Relaxed crystal structures

VF4 (Pmna), relaxed in r2SCAN+U+rVV10:
{"group": "Pmna", "cell": {"a": 5.511, "b": 4.81, "c": 4.573}, "sites": [["V", "2a", 0, 0, 0], ["F", "4g", 0.25, 0.1497, 0.25], ["F", "4h", 0, 0.3004, 0.7923]]}

VF3 (R-3c), relaxed in r2SCAN+U+rVV10:
{"group": "R-3c", "cell": {"a": 4.941, "c": 13.513}, "sites": [["V", "6b", 0, 0, 0], ["F", "18e", 0.6367, 0, 0.25]]}

VF2 (P42/mnm), relaxed in r2SCAN+U+rVV10:
{"group": "P4_2/mnm", "cell": {"a": 4.801, "c": 3.219}, "sites": [["V", "2a", 0, 0, 0], ["F", "4f", 0.3043, 0.3043, 0]]}

VF4 (I41md), relaxed in r2SCAN+U+rVV10:
{"group": "I4_1md", "cell": {"a": 6.373, "c": 5.899}, "sites": [["V", "4a", 0, 0, 0], ["F", "8b", 0, 0.1998, 0.2567], ["F", "8b", 0, 0.2183, 0.829]]}

V2F5 (C2), relaxed in r2SCAN+U+rVV10:
{"group": "C2", "cell": {"a": 12.755, "b": 4.829, "c": 5.553, "beta": 103.67}, "sites": [["V", "4c", 0.1425, 0.2546, 0.0368], ["V", "4c", 0.1414, 0.7444, 0.5334], ["F", "2a", 0, 0.0899, 0], ["F", "2b", 0, 0.9142, 0.5], ["F", "4c", 0.1004, 0.4301, 0.7052], ["F", "4c", 0.1067, 0.58, 0.2097], ["F", "4c", 0.2035, 0.078, 0.3834], ["F", "4c", 0.2015, 0.9214, 0.8747]]}

VF4 (Fdd2), relaxed in r2SCAN+U+rVV10:
{"group": "Fdd2", "cell": {"a": 18.004, "b": 9.705, "c": 5.455}, "sites": [["V", "16b", 0.0641, 0.8949, 0], ["F", "8a", 0, 0, 0.2185], ["F", "8a", 0, 0, 0.7792], ["F", "16b", 0.1253, 0.8196, 0.7511], ["F", "16b", 0.123, 0.8484, 0.2332], ["F", "16b", 0.0011, 0.7625, 0.9749]]}

V2F7 (Pna21), relaxed in r2SCAN+U+rVV10:
{"group": "Pna2_1", "cell": {"a": 17.761, "b": 5.222, "c": 5.267}, "sites": [["V", "4a", 0.2496, 0.6816, 0], ["V", "4a", 0.0723, 0.9636, 0.2309], ["F", "4a", 0.2796, 0.9325, 0.2491], ["F", "4a", 0.2734, 0.9344, 0.7526], ["F", "4a", 0.1467, 0.8131, 0.0149], ["F", "4a", 0.1478, 0.0464, 0.4791], ["F", "4a", 0.0004, 0.8872, 0.9641], ["F", "4a", 0.0876, 0.2575, 0.0858], ["F", "4a", 0.0578, 0.6722, 0.3797]]}

V2F7 (P21/c), relaxed in r2SCAN+U+rVV10:
{"group": "P2_1/c", "cell": {"a": 5.119, "b": 5.143, "c": 18.116, "beta": 100.62}, "sites": [["V", "2a", 0, 0, 0], ["V", "2d", 0.5, 0, 0.5], ["V", "4e", 0.0934, 0.2017, 0.3226], ["F", "4e", 0.0605, 0.0398, 0.8989], ["F", "4e", 0.1191, 0.5654, 0.7509], ["F", "4e", 0.1991, 0.5651, 0.16], ["F", "4e", 0.2051, 0.1899, 0.5265], ["F", "4e", 0.3008, 0.5135, 0.8959], ["F", "4e", 0.3348, 0.6892, 0.524], ["F", "4e", 0.3685, 0.129, 0.8058]]}

V2F7 (P2/c), relaxed in r2SCAN+D4:
{"group": "P2/c", "cell": {"a": 5.125, "b": 5.151, "c": 17.981, "beta": 91.83}, "sites": [["V", "2a", 0, 0, 0], ["V", "2b", 0.5, 0.5, 0], ["V", "4g", 0.2424, 0.2583, 0.177], ["F", "2e", 0, 0.1407, 0.25], ["F", "2f", 0.5, 0.3832, 0.25], ["F", "4g", 0.0028, 0.1252, 0.1026], ["F", "4g", 0.0817, 0.4456, 0.6745], ["F", "4g", 0.1889, 0.3108, 0.9736], ["F", "4g", 0.312, 0.1841, 0.5213], ["F", "4g", 0.4107, 0.0332, 0.6769], ["F", "4g", 0.4678, 0.3844, 0.101]]}

VF4 (Fdd2), relaxed in r2SCAN+U+rVV10:
{"group": "Fdd2", "cell": {"a": 36.526, "b": 5.467, "c": 9.592}, "sites": [["V", "16b", 0.0326, 0.2508, 0], ["V", "16b", 0.095, 0.7457, 0.0231], ["F", "8a", 0, 0, 0.0673], ["F", "8a", 0, 0, 0.569], ["F", "16b", 0.0091, 0.2503, 0.8439], ["F", "16b", 0.0555, 0.2613, 0.1581], ["F", "16b", 0.0668, 0.0081, 0.9337], ["F", "16b", 0.0635, 0.5132, 0.9336], ["F", "16b", 0.0649, 0.7749, 0.1595], ["F", "16b", 0.124, 0.515, 0.0751], ["F", "16b", 0.1272, 0.9904, 0.0957]]}
